Relaxed structures from a DFT study of these cases:
- (cyclopentadienyl)tris(dimethylamido)hafnium adsorbed on a full inhibitor layer of diethyl sulfide (bound by Et2S → C4H9S* + ½ H2; 2.7 per nm²) on bare Cu(111)
- the reaction HfCp(NMe2)3 → C11H22HfN3* + H* (by C-H scission; HfCp(NMe2)3 = (cyclopentadienyl)tris(dimethylamido)hafnium) at a full inhibitor layer of diethyl sulfide (bound by Et2S → C4H9S* + ½ H2; 2.7 per nm²) on bare Cu(111)
- the reaction [C4H9S]* + HfCp(NMe2)3 → NMe2* + [C4H9S]Hf(C5H5)(NMe2)2* (HfCp(NMe2)3 = (cyclopentadienyl)tris(dimethylamido)hafnium) at a full inhibitor layer of diethyl sulfide (bound by Et2S → C4H9S* + ½ H2; 2.7 per nm²) on bare Cu(111)
- the reaction HfCp(NMe2)3 → Hf(C5H5)(NMe2)2* + NMe2* (HfCp(NMe2)3 = (cyclopentadienyl)tris(dimethylamido)hafnium) at a full inhibitor layer of diethyl sulfide (bound by Et2S → C4H9S* + ½ H2; 2.7 per nm²) on bare Cu(111)
- (cyclopentadienyl)tris(dimethylamido)hafnium adsorbed on a full inhibitor layer of diethyl sulfide (bound by Et2S → C4H9S* + ½ H2; 2.7 per nm²), less one molecule per cell, on bare Cu(111)
- the reaction HfCp(NMe2)3 → C11H22HfN3* + H* (by C-H scission; HfCp(NMe2)3 = (cyclopentadienyl)tris(dimethylamido)hafnium) at a full inhibitor layer of diethyl sulfide (bound by Et2S → C4H9S* + ½ H2; 2.7 per nm²), less one molecule per cell, on bare Cu(111)
- the reaction HfCp(NMe2)3 → Hf(C5H5)(NMe2)2* + NMe2* (HfCp(NMe2)3 = (cyclopentadienyl)tris(dimethylamido)hafnium) at a full inhibitor layer of diethyl sulfide (bound by Et2S → C4H9S* + ½ H2; 2.7 per nm²), less one molecule per cell, on bare Cu(111)
- the reaction [C4H9S]* + HfCp(NMe2)3 → NMe2* + [C4H9S]Hf(C5H5)(NMe2)2* (HfCp(NMe2)3 = (cyclopentadienyl)tris(dimethylamido)hafnium) at a full inhibitor layer of diethyl sulfide (bound by Et2S → C4H9S* + ½ H2; 2.7 per nm²), less one molecule per cell, on bare Cu(111)

They can include metastable forms and reference structures, such as a clean host or a free molecule. Learned potentials proposed many of the starting structures, and made any amorphous part.

A slab (C27Cu108H59HfN3S4), relaxed in r2SCAN+rVV10 with the first 54 atoms held:
202
Lattice="13.0813 0 0 -6.5407 11.3288 0 0 0 30" pbc="T T F"
Cu 2.907 0 6
Cu 7.267 0 6
Cu 11.628 0 6
Cu 0.727 1.259 6
Cu 5.087 1.259 6
Cu 9.448 1.259 6
Cu -1.454 2.518 6
Cu 2.907 2.518 6
Cu 7.267 2.518 6
Cu 0.727 3.776 6
Cu 5.087 3.776 6
Cu 9.448 3.776 6
Cu -1.454 5.035 6
Cu 2.907 5.035 6
Cu 7.267 5.035 6
Cu -3.634 6.294 6
Cu 0.727 6.294 6
Cu 5.087 6.294 6
Cu -1.454 7.553 6
Cu 2.907 7.553 6
Cu 7.267 7.553 6
Cu -3.634 8.811 6
Cu 0.727 8.811 6
Cu 5.087 8.811 6
Cu -5.814 10.07 6
Cu -1.453 10.07 6
Cu 2.907 10.07 6
Cu 1.454 0 8.056
Cu 5.814 0 8.056
Cu 10.174 0 8.056
Cu -0.727 1.259 8.056
Cu 3.634 1.259 8.056
Cu 7.994 1.259 8.056
Cu 1.454 2.518 8.056
Cu 5.814 2.518 8.056
Cu 10.174 2.518 8.056
Cu -0.727 3.776 8.056
Cu 3.634 3.776 8.056
Cu 7.994 3.776 8.056
Cu -2.907 5.035 8.056
Cu 1.454 5.035 8.056
Cu 5.814 5.035 8.056
Cu -0.727 6.294 8.056
Cu 3.634 6.294 8.056
Cu 7.994 6.294 8.056
Cu -2.907 7.553 8.056
Cu 1.454 7.553 8.056
Cu 5.814 7.553 8.056
Cu -5.087 8.811 8.056
Cu -0.727 8.811 8.056
Cu 3.634 8.811 8.056
Cu -2.907 10.07 8.056
Cu 1.454 10.07 8.056
Cu 5.814 10.07 8.056
Cu 0.007 0 10.093
Cu 6.544 1.24 10.071
Cu 2.166 1.253 10.087
Cu 10.891 1.254 10.078
Cu 0.003 2.507 10.125
Cu 4.341 2.494 10.078
Cu 8.724 2.526 10.106
Cu 6.539 3.773 10.099
Cu 10.867 3.772 10.128
Cu -0.005 5.006 10.102
Cu 4.342 5.019 10.073
Cu 8.706 5.001 10.147
Cu -2.185 6.284 10.08
Cu 2.168 6.277 10.078
Cu 6.518 6.258 10.114
Cu -4.355 7.547 10.099
Cu -0.007 7.545 10.072
Cu 4.362 7.56 10.114
Cu 2.187 8.799 10.136
Cu 6.521 8.794 10.076
Cu -4.358 10.034 10.096
Cu 4.35 10.041 10.121
Cu -0.028 10.059 10.123
Cu -2.166 11.304 10.097
Cu 2.184 11.298 10.112
Cu 2.153 3.778 10.157
Cu -2.181 8.823 10.152
Cu -3.612 11.313 12.048
Cu 7.27 0 12.119
Cu 11.627 0.04 12.068
Cu 9.448 1.245 12.107
Cu 5.098 1.257 12.103
Cu 2.935 2.51 12.131
Cu 7.244 2.468 12.077
Cu 11.598 2.506 12.104
Cu 5.065 3.735 12.084
Cu -1.484 5.044 12.117
Cu -3.616 6.275 12.1
Cu 0.698 6.308 12.104
Cu 5.041 6.269 12.142
Cu -1.441 7.515 12.11
Cu 7.265 7.512 12.065
Cu 0.7 8.787 12.112
Cu 7.272 10.045 12.071
Cu 0.752 1.193 12.186
Cu 0.675 3.815 12.249
Cu 2.898 5.024 12.184
Cu 7.201 5.029 12.203
Cu 2.882 7.511 12.153
Cu -3.66 8.755 12.215
Cu 5.161 8.811 12.219
Cu 2.882 10.063 12.239
Cu -1.43 10.106 12.34
Cu 9.437 3.739 12.364
H 3.63 6.272 13.132
C 0.32 3.338 14.183
C 5.268 9.299 14.175
S 1.412 1.923 14.28
H -0.698 2.948 14.304
C 8.898 3.64 14.326
C -1.795 10.07 14.33
H 5.754 10.268 14.327
S 7.586 4.89 14.441
S -3.422 9.264 14.415
S 3.508 9.618 14.422
H 8.387 2.683 14.486
H 6.008 3.116 14.704
H -1.081 9.324 14.69
H 10.424 0.607 14.827
H 2.281 7.185 14.757
H 7.958 0.264 14.853
H 4.037 0.725 14.867
H -0.026 5.305 14.94
H 5.48 7.26 14.9
H 6.945 8.221 14.944
H -2.249 7.292 15.041
H 5.763 0.493 15.054
H 5.337 4.685 15.123
H 1.642 4.766 15.106
C 5.864 8.262 15.113
C 4.795 0.002 15.181
C 0.601 4.441 15.181
H -2.507 4.738 15.171
H -3.989 7.102 15.176
C 6.203 4.032 15.273
H 0.265 7.667 15.311
H -5.378 11.146 15.332
H 10.656 2.994 15.38
C 9.974 3.849 15.381
C -3.159 7.769 15.423
C 3.435 11.144 15.439
H -0.279 0.825 15.562
C 0.813 0.811 15.624
C 8.535 0.136 15.775
C 2.596 7.166 15.798
H 3.626 6.906 16.022
H 0.394 4.15 16.222
H 5.699 8.482 16.18
H 8.47 1.064 16.348
H 4.051 10.987 16.328
H -1.895 11.128 16.254
H 9.563 3.95 16.397
C 0.38 7.679 16.399
H 1.525 10.666 16.357
C 6.467 3.745 16.739
H -0.343 6.986 16.837
N 1.743 7.306 16.774
H 0.156 8.682 16.774
H 7.344 3.107 16.858
C -3.099 8.062 16.91
C 1.321 1.192 17.001
H 2.412 1.222 17.017
H -2.298 8.767 17.143
H 5.614 3.221 17.181
H 2.697 4.276 17.176
H 0.952 2.171 17.31
H 6.645 4.668 17.296
H -4.039 8.496 17.256
H -2.92 7.14 17.474
H 0.992 0.459 17.746
H 4.575 9.441 17.69
H 2.86 9.439 18.098
C 2.619 4.542 18.221
C 3.866 9.286 18.513
H 0.419 4.467 18.573
H 6.09 7.831 18.749
H 4.728 4.885 18.808
Hf 2.276 6.969 18.85
C 1.412 4.652 18.959
C 3.686 4.86 19.084
N 4.013 7.953 19.083
H -0.654 6.695 19.303
H 4.034 10.071 19.264
H -1.209 8.362 19.443
C 5.358 7.744 19.565
N 0.86 8.089 19.778
C -0.512 7.624 19.863
H 5.461 6.758 20.014
H 0.415 10.126 20.124
C 1.739 5.034 20.283
H 5.626 8.493 20.323
C 3.147 5.176 20.357
C 1.035 9.315 20.532
H 2.075 9.639 20.514
H -0.814 7.438 20.905
H 1.039 5.203 21.088
H 3.708 5.471 21.231
H 0.743 9.179 21.583

A slab (C16Cu108H36S4), relaxed in r2SCAN+rVV10 with the first 54 atoms held:
164
Lattice="13.0813 0 0 -6.5407 11.3288 0 0 0 25" pbc="T T F"
Cu 2.907 0 6
Cu 7.267 0 6
Cu 11.628 0 6
Cu 0.727 1.259 6
Cu 5.087 1.259 6
Cu 9.448 1.259 6
Cu -1.454 2.518 6
Cu 2.907 2.518 6
Cu 7.267 2.518 6
Cu 0.727 3.776 6
Cu 5.087 3.776 6
Cu 9.448 3.776 6
Cu -1.454 5.035 6
Cu 2.907 5.035 6
Cu 7.267 5.035 6
Cu -3.634 6.294 6
Cu 0.727 6.294 6
Cu 5.087 6.294 6
Cu -1.454 7.553 6
Cu 2.907 7.553 6
Cu 7.267 7.553 6
Cu -3.634 8.811 6
Cu 0.727 8.811 6
Cu 5.087 8.811 6
Cu -5.814 10.07 6
Cu -1.453 10.07 6
Cu 2.907 10.07 6
Cu 1.454 0 8.056
Cu 5.814 0 8.056
Cu 10.174 0 8.056
Cu -0.727 1.259 8.056
Cu 3.634 1.259 8.056
Cu 7.994 1.259 8.056
Cu 1.454 2.518 8.056
Cu 5.814 2.518 8.056
Cu 10.174 2.518 8.056
Cu -0.727 3.776 8.056
Cu 3.634 3.776 8.056
Cu 7.994 3.776 8.056
Cu -2.907 5.035 8.056
Cu 1.454 5.035 8.056
Cu 5.814 5.035 8.056
Cu -0.727 6.294 8.056
Cu 3.634 6.294 8.056
Cu 7.994 6.294 8.056
Cu -2.907 7.553 8.056
Cu 1.454 7.553 8.056
Cu 5.814 7.553 8.056
Cu -5.087 8.811 8.056
Cu -0.727 8.811 8.056
Cu 3.634 8.811 8.056
Cu -2.907 10.07 8.056
Cu 1.454 10.07 8.056
Cu 5.814 10.07 8.056
Cu 0.006 0.003 10.102
Cu 6.544 1.241 10.069
Cu 10.893 1.248 10.081
Cu 2.166 1.252 10.092
Cu 0.002 2.518 10.134
Cu 4.34 2.496 10.088
Cu 8.722 2.517 10.097
Cu 2.148 3.755 10.127
Cu 6.539 3.774 10.102
Cu 10.867 3.766 10.121
Cu -0.005 5.008 10.1
Cu 4.347 5.021 10.078
Cu 8.703 4.997 10.144
Cu -2.191 6.28 10.077
Cu 2.168 6.278 10.084
Cu 6.54 6.264 10.103
Cu -0.009 7.541 10.072
Cu -4.358 7.552 10.107
Cu 4.362 7.559 10.111
Cu -2.188 8.823 10.144
Cu 2.179 8.816 10.111
Cu 6.515 8.796 10.086
Cu -4.366 10.032 10.104
Cu 4.352 10.039 10.131
Cu -0.028 10.058 10.114
Cu -2.173 11.303 10.099
Cu 2.186 11.298 10.118
Cu 7.266 0 12.112
Cu 11.625 0.023 12.089
Cu 9.448 1.241 12.112
Cu 5.099 1.258 12.097
Cu 2.942 2.496 12.148
Cu 7.241 2.473 12.075
Cu 11.599 2.496 12.105
Cu 5.057 3.758 12.104
Cu -1.481 5.032 12.112
Cu 2.904 5.029 12.114
Cu -3.622 6.273 12.093
Cu 0.717 6.313 12.11
Cu 5.044 6.263 12.105
Cu -1.44 7.506 12.089
Cu 2.883 7.516 12.107
Cu 7.262 7.52 12.082
Cu 0.697 8.789 12.097
Cu 7.257 10.046 12.088
Cu -3.627 11.298 12.052
Cu 0.722 1.214 12.192
Cu 7.205 5.032 12.217
Cu -3.655 8.759 12.243
Cu 5.136 8.768 12.247
Cu 2.877 10.067 12.241
Cu 9.441 3.726 12.317
Cu 0.683 3.853 12.257
Cu -1.427 10.1 12.314
S 1.528 2.022 14.173
C 5.105 9.106 14.223
C 0.669 3.59 14.26
C 8.919 3.558 14.265
C -1.678 10.037 14.307
H 8.375 2.621 14.432
S 7.665 4.86 14.44
S 3.338 9.444 14.403
H 5.611 10.056 14.432
S -3.242 9.112 14.461
H -0.356 3.385 14.578
H 6.044 3.135 14.736
H -1.917 7.148 14.723
H -0.901 9.363 14.68
H 7.934 0.263 14.775
H 3.994 0.64 14.805
H 2.385 4.782 14.842
H 5.735 0.557 14.982
H 0.837 5.597 15.002
H 5.077 7.073 14.97
H 6.662 7.846 15.004
H 10.417 0.35 15.051
H -2.426 4.582 15.086
C 1.341 4.635 15.136
C -1.728 11.318 15.127
H 10.713 2.825 15.176
H 5.434 4.722 15.189
H -3.599 6.905 15.197
C 5.593 8.017 15.165
C 10.05 3.691 15.273
C 6.28 4.04 15.308
C -2.742 7.576 15.306
H -5.17 11.258 15.251
H -0.104 0.881 15.489
C 0.988 0.912 15.544
C 3.283 10.891 15.527
C 8.391 0.002 15.737
H 1.314 4.383 16.204
H 5.445 8.275 16.223
H 1.25 10.542 16.194
H -1.851 11.122 16.202
H 9.693 3.734 16.311
H 8.352 0.883 16.382
H 3.764 10.587 16.46
C 6.58 3.74 16.762
C -2.368 7.797 16.758
C 1.492 1.338 16.908
H 2.58 1.412 16.916
H 7.436 3.071 16.857
H -1.533 8.494 16.85
H 1.08 2.304 17.2
H 5.72 3.249 17.226
H -2.063 6.848 17.209
H 6.797 4.654 17.319
H -3.21 8.193 17.327
H 1.195 0.604 17.662

A slab (C27Cu108H59HfN3S4), relaxed in r2SCAN+rVV10 with the first 54 atoms held:
202
Lattice="13.0813 0 0 -6.5407 11.3288 0 0 0 30" pbc="T T F"
Cu 2.907 0 6
Cu 7.267 0 6
Cu 11.628 0 6
Cu 0.727 1.259 6
Cu 5.087 1.259 6
Cu 9.448 1.259 6
Cu -1.454 2.518 6
Cu 2.907 2.518 6
Cu 7.267 2.518 6
Cu 0.727 3.776 6
Cu 5.087 3.776 6
Cu 9.448 3.776 6
Cu -1.454 5.035 6
Cu 2.907 5.035 6
Cu 7.267 5.035 6
Cu -3.634 6.294 6
Cu 0.727 6.294 6
Cu 5.087 6.294 6
Cu -1.454 7.553 6
Cu 2.907 7.553 6
Cu 7.267 7.553 6
Cu -3.634 8.811 6
Cu 0.727 8.811 6
Cu 5.087 8.811 6
Cu -5.814 10.07 6
Cu -1.453 10.07 6
Cu 2.907 10.07 6
Cu 1.454 0 8.056
Cu 5.814 0 8.056
Cu 10.174 0 8.056
Cu -0.727 1.259 8.056
Cu 3.634 1.259 8.056
Cu 7.994 1.259 8.056
Cu 1.454 2.518 8.056
Cu 5.814 2.518 8.056
Cu 10.174 2.518 8.056
Cu -0.727 3.776 8.056
Cu 3.634 3.776 8.056
Cu 7.994 3.776 8.056
Cu -2.907 5.035 8.056
Cu 1.454 5.035 8.056
Cu 5.814 5.035 8.056
Cu -0.727 6.294 8.056
Cu 3.634 6.294 8.056
Cu 7.994 6.294 8.056
Cu -2.907 7.553 8.056
Cu 1.454 7.553 8.056
Cu 5.814 7.553 8.056
Cu -5.087 8.811 8.056
Cu -0.727 8.811 8.056
Cu 3.634 8.811 8.056
Cu -2.907 10.07 8.056
Cu 1.454 10.07 8.056
Cu 5.814 10.07 8.056
Cu 0 0.001 10.076
Cu 10.883 1.236 10.05
Cu 2.188 1.262 10.14
Cu 6.536 1.272 10.1
Cu 0.019 2.514 10.129
Cu 4.324 2.512 10.103
Cu 8.693 2.499 10.09
Cu -2.176 3.779 10.08
Cu 2.149 3.768 10.145
Cu 6.555 3.757 10.139
Cu -0.002 5.017 10.114
Cu 4.347 5.02 10.075
Cu 8.694 5.019 10.079
Cu -2.163 6.262 10.118
Cu 2.195 6.303 10.098
Cu 6.542 6.263 10.099
Cu 4.339 7.536 10.09
Cu -4.353 7.551 10.085
Cu -0.025 7.553 10.09
Cu 2.189 8.79 10.148
Cu 6.527 8.793 10.059
Cu 4.33 10.044 10.1
Cu -4.354 10.065 10.121
Cu -0.025 10.066 10.103
Cu 2.169 11.291 10.104
Cu -2.181 8.817 10.151
Cu -2.184 11.302 10.153
Cu 11.565 2.435 12.025
Cu 7.263 0.024 12.09
Cu 0.645 1.215 12.146
Cu 5.088 1.292 12.091
Cu 9.441 1.251 12.089
Cu 9.459 3.749 12.055
Cu 5.079 3.807 12.083
Cu 2.915 5.061 12.114
Cu 9.44 6.248 12.058
Cu 0.765 6.333 12.056
Cu 5.088 6.271 12.088
Cu 7.241 7.546 12.094
Cu 0.714 8.798 12.093
Cu 5.096 8.789 12.078
Cu 7.211 10.021 12.075
Cu 5.048 11.292 12.087
Cu 7.277 5.076 12.22
Cu -1.44 7.457 12.151
Cu -3.711 8.783 12.174
Cu 2.882 10.113 12.241
Cu -3.633 11.299 12.177
Cu 7.274 2.501 12.284
Cu 2.92 2.618 12.254
Cu 0.696 3.82 12.254
Cu -1.462 4.96 12.253
Cu 2.941 7.52 12.306
Cu -1.376 10.135 12.316
N -0.456 4.248 13.999
S -2.432 8.342 14.002
S 1.851 0.935 14.052
H -1.194 2.264 14.092
C 3.479 7.933 14.226
C 2.604 2.516 14.274
C 7.333 2.852 14.264
H 4.54 8.222 14.268
C -1.235 9.609 14.32
S 7.801 4.6 14.425
H 0.247 6.176 14.438
S 2.536 9.444 14.45
H -0.277 9.126 14.535
H 6.292 2.818 14.581
H 1.843 3.225 14.614
H 4.599 1.857 14.715
C -1.034 3.142 14.735
H 7.336 9.695 14.725
H 9.237 2.001 14.837
H 5.526 5.07 14.837
H 5.952 10.763 14.837
H 7.875 0.9 14.947
C -0.127 5.258 14.911
H 3.663 5.94 15.016
C 8.183 1.936 15.123
C 3.836 2.507 15.145
H -3.013 6.32 15.098
H -2.551 11.101 15.144
H 11.084 3.407 15.192
H 4.258 3.515 15.181
H 6.558 6.39 15.343
C 3.192 6.889 15.287
H 10.127 0.036 15.431
C 6.43 5.306 15.403
H 2.119 6.704 15.352
C 6.843 10.426 15.372
C -1.616 10.6 15.393
H 5.7 0.039 15.481
H -0.353 2.818 15.549
C -2.877 7.334 15.489
H 8.124 7.845 15.462
H 0.756 4.912 15.606
H -0.988 5.554 15.574
C 1.216 0.263 15.663
C 3.36 10.371 15.821
H 4.303 9.854 15.992
H -2.006 7.352 16.147
H 0.686 1.084 16.152
H 8.102 2.143 16.202
H 3.662 2.175 16.18
C -4.132 7.827 16.174
H 3.556 7.182 16.286
H 6.542 9.919 16.294
H -4.458 11.307 16.267
H -1.733 10.139 16.387
H -4.004 8.84 16.562
H 3.017 4.391 16.726
H 9.776 3.779 16.818
C 6.367 4.805 16.832
H 6.239 3.72 16.861
H 1.519 10.805 16.885
H 8.669 7.169 17.004
H 0.956 7.571 16.981
C 2.525 10.432 17.086
H -0.361 8.706 17.169
H 11.026 1.789 17.334
H 7.278 5.055 17.381
H 5.518 5.254 17.356
H -2.734 5.351 17.365
H 2.434 9.441 17.533
C 10.279 4.296 17.644
C 2.443 4.38 17.638
Hf 0.025 5.011 17.592
H 1.693 2.288 17.726
C 0.19 7.913 17.691
H 2.986 11.094 17.827
N -1.483 3.725 17.907
N -0.685 6.83 18.1
C 11.476 2.313 18.19
C 1.751 3.268 18.176
H -0.633 1.862 18.383
H 2.677 6.462 18.39
H 9.636 4.221 18.533
C 2.277 5.468 18.529
H 0.707 8.367 18.549
H -2.338 8.035 18.601
C -1.683 7.273 19.045
H 10.827 2.133 19.059
C 1.136 3.678 19.381
H -2.305 6.439 19.373
C 1.458 5.041 19.601
H -1.218 7.722 19.936
H 0.518 3.069 20.022
H 1.136 5.645 20.436

A slab (C27Cu108H59HfN3S4), relaxed in r2SCAN+rVV10 with the first 54 atoms held:
202
Lattice="13.0813 0 0 -6.5407 11.3288 0 0 0 30" pbc="T T F"
Cu 2.907 0 6
Cu 7.267 0 6
Cu 11.628 0 6
Cu 0.727 1.259 6
Cu 5.087 1.259 6
Cu 9.448 1.259 6
Cu -1.454 2.518 6
Cu 2.907 2.518 6
Cu 7.267 2.518 6
Cu 0.727 3.776 6
Cu 5.087 3.776 6
Cu 9.448 3.776 6
Cu -1.454 5.035 6
Cu 2.907 5.035 6
Cu 7.267 5.035 6
Cu -3.634 6.294 6
Cu 0.727 6.294 6
Cu 5.087 6.294 6
Cu -1.454 7.553 6
Cu 2.907 7.553 6
Cu 7.267 7.553 6
Cu -3.634 8.811 6
Cu 0.727 8.811 6
Cu 5.087 8.811 6
Cu -5.814 10.07 6
Cu -1.453 10.07 6
Cu 2.907 10.07 6
Cu 1.454 0 8.056
Cu 5.814 0 8.056
Cu 10.174 0 8.056
Cu -0.727 1.259 8.056
Cu 3.634 1.259 8.056
Cu 7.994 1.259 8.056
Cu 1.454 2.518 8.056
Cu 5.814 2.518 8.056
Cu 10.174 2.518 8.056
Cu -0.727 3.776 8.056
Cu 3.634 3.776 8.056
Cu 7.994 3.776 8.056
Cu -2.907 5.035 8.056
Cu 1.454 5.035 8.056
Cu 5.814 5.035 8.056
Cu -0.727 6.294 8.056
Cu 3.634 6.294 8.056
Cu 7.994 6.294 8.056
Cu -2.907 7.553 8.056
Cu 1.454 7.553 8.056
Cu 5.814 7.553 8.056
Cu -5.087 8.811 8.056
Cu -0.727 8.811 8.056
Cu 3.634 8.811 8.056
Cu -2.907 10.07 8.056
Cu 1.454 10.07 8.056
Cu 5.814 10.07 8.056
Cu 10.886 1.235 10.056
Cu 2.183 1.263 10.134
Cu 6.538 1.272 10.095
Cu 0.015 2.512 10.131
Cu 4.318 2.51 10.105
Cu 8.694 2.497 10.091
Cu -2.176 3.777 10.082
Cu 2.144 3.768 10.147
Cu 6.555 3.756 10.136
Cu -0.005 5.015 10.114
Cu 4.346 5.021 10.072
Cu 8.697 5.017 10.079
Cu -2.164 6.261 10.118
Cu 2.194 6.303 10.093
Cu 6.543 6.264 10.1
Cu 4.343 7.539 10.092
Cu -4.354 7.552 10.084
Cu -0.028 7.555 10.09
Cu -2.184 8.82 10.148
Cu 2.19 8.79 10.148
Cu 6.527 8.793 10.062
Cu 4.333 10.045 10.105
Cu -4.358 10.066 10.117
Cu -0.022 10.066 10.102
Cu -2.18 11.301 10.147
Cu 2.173 11.291 10.105
Cu 6.539 11.326 10.077
Cu 11.568 2.435 12.041
Cu 0.76 6.333 12.046
Cu 7.27 0.026 12.086
Cu 0.633 1.214 12.148
Cu 5.095 1.295 12.085
Cu 9.447 1.252 12.094
Cu 9.46 3.748 12.057
Cu 5.073 3.804 12.078
Cu 2.908 5.061 12.108
Cu 5.089 6.269 12.085
Cu 9.433 6.252 12.057
Cu -1.453 7.468 12.148
Cu 7.24 7.547 12.102
Cu 0.718 8.797 12.094
Cu 5.102 8.791 12.092
Cu 7.208 10.021 12.087
Cu 5.049 11.293 12.108
Cu 7.28 5.071 12.215
Cu -3.715 8.79 12.17
Cu 2.887 10.11 12.242
Cu -3.611 11.3 12.152
Cu 7.275 2.501 12.276
Cu 2.906 2.628 12.26
Cu 0.678 3.809 12.264
Cu -1.474 4.971 12.254
Cu 2.946 7.512 12.296
Cu -1.362 10.132 12.316
S 1.912 0.867 13.987
N -0.49 4.334 13.986
S -2.45 8.375 14.005
C 3.485 7.895 14.221
H -1.347 2.408 14.283
C 2.586 2.473 14.293
C 7.319 2.833 14.258
H 4.544 8.192 14.273
C -1.197 9.588 14.32
S 7.765 4.588 14.43
H 0.334 6.248 14.362
S 2.532 9.401 14.431
H -0.258 9.064 14.515
H 6.277 2.79 14.567
H 1.797 3.149 14.631
H 4.621 1.923 14.678
H 5.471 5.024 14.714
C -1.098 3.338 14.818
H 7.911 0.871 14.87
H 9.229 2.026 14.891
C -0.078 5.363 14.868
H 3.647 5.899 15.024
H -3.065 6.334 15.019
H 5.945 11.002 14.994
C 8.164 1.908 15.114
C 3.827 2.506 15.147
H 4.173 3.539 15.229
H -4.775 10.186 15.168
H -2.428 11.132 15.182
H -2.03 3.697 15.3
C 6.338 5.286 15.329
H 6.451 6.37 15.255
H 2.112 6.688 15.342
C 3.186 6.856 15.284
H 8.071 7.937 15.376
C -1.51 10.591 15.403
H 5.838 0 15.466
H -0.922 5.749 15.5
C -2.946 7.331 15.457
C -5.059 11.191 15.484
H 3.522 11.302 15.521
H -0.382 3.006 15.631
H 0.753 5.004 15.557
C 3.305 10.286 15.855
C 6.562 11.249 15.863
H 4.254 9.777 16.024
H -2.098 7.324 16.144
C -4.226 7.787 16.125
H -0.28 0.909 16.217
H 8.014 2.048 16.197
H 3.703 2.119 16.171
H 2.158 0.166 16.288
H 3.541 7.151 16.287
H -1.613 10.131 16.4
H 1.71 2.34 16.649
H -4.083 8.725 16.665
H 6.345 10.525 16.655
H 6.16 3.717 16.809
C 6.197 4.808 16.759
H 8.503 7.034 16.838
H 9.252 3.659 16.902
H -2.93 5.172 16.899
H 1.454 10.712 16.899
H 1.04 6.98 17.082
H -0.174 8.252 17.096
C 2.432 10.268 17.096
H 2.656 4.78 17.208
H 5.269 5.193 17.194
H 7.027 5.152 17.379
H 2.273 9.246 17.441
C 1.488 2.907 17.537
C 9.825 4.34 17.537
Hf -0.45 4.517 17.484
C 0.241 7.421 17.686
C 1.977 4.209 17.827
H 2.901 10.831 17.91
N -0.772 6.443 18.03
N 10.954 3.676 18.178
H 9.148 4.769 18.289
H 9.953 1.849 18.471
H -2.266 7.858 18.495
H 0.094 1.584 18.63
C 0.632 2.518 18.581
H 0.705 7.854 18.585
C -1.743 7.001 18.945
C 10.484 2.621 19.045
C 1.425 4.614 19.065
H -2.486 6.257 19.228
C 0.574 3.579 19.523
H 11.305 2.148 19.579
H 1.596 5.559 19.559
H 9.776 3.016 19.786
H -1.257 7.365 19.863
H -0.008 3.597 20.432
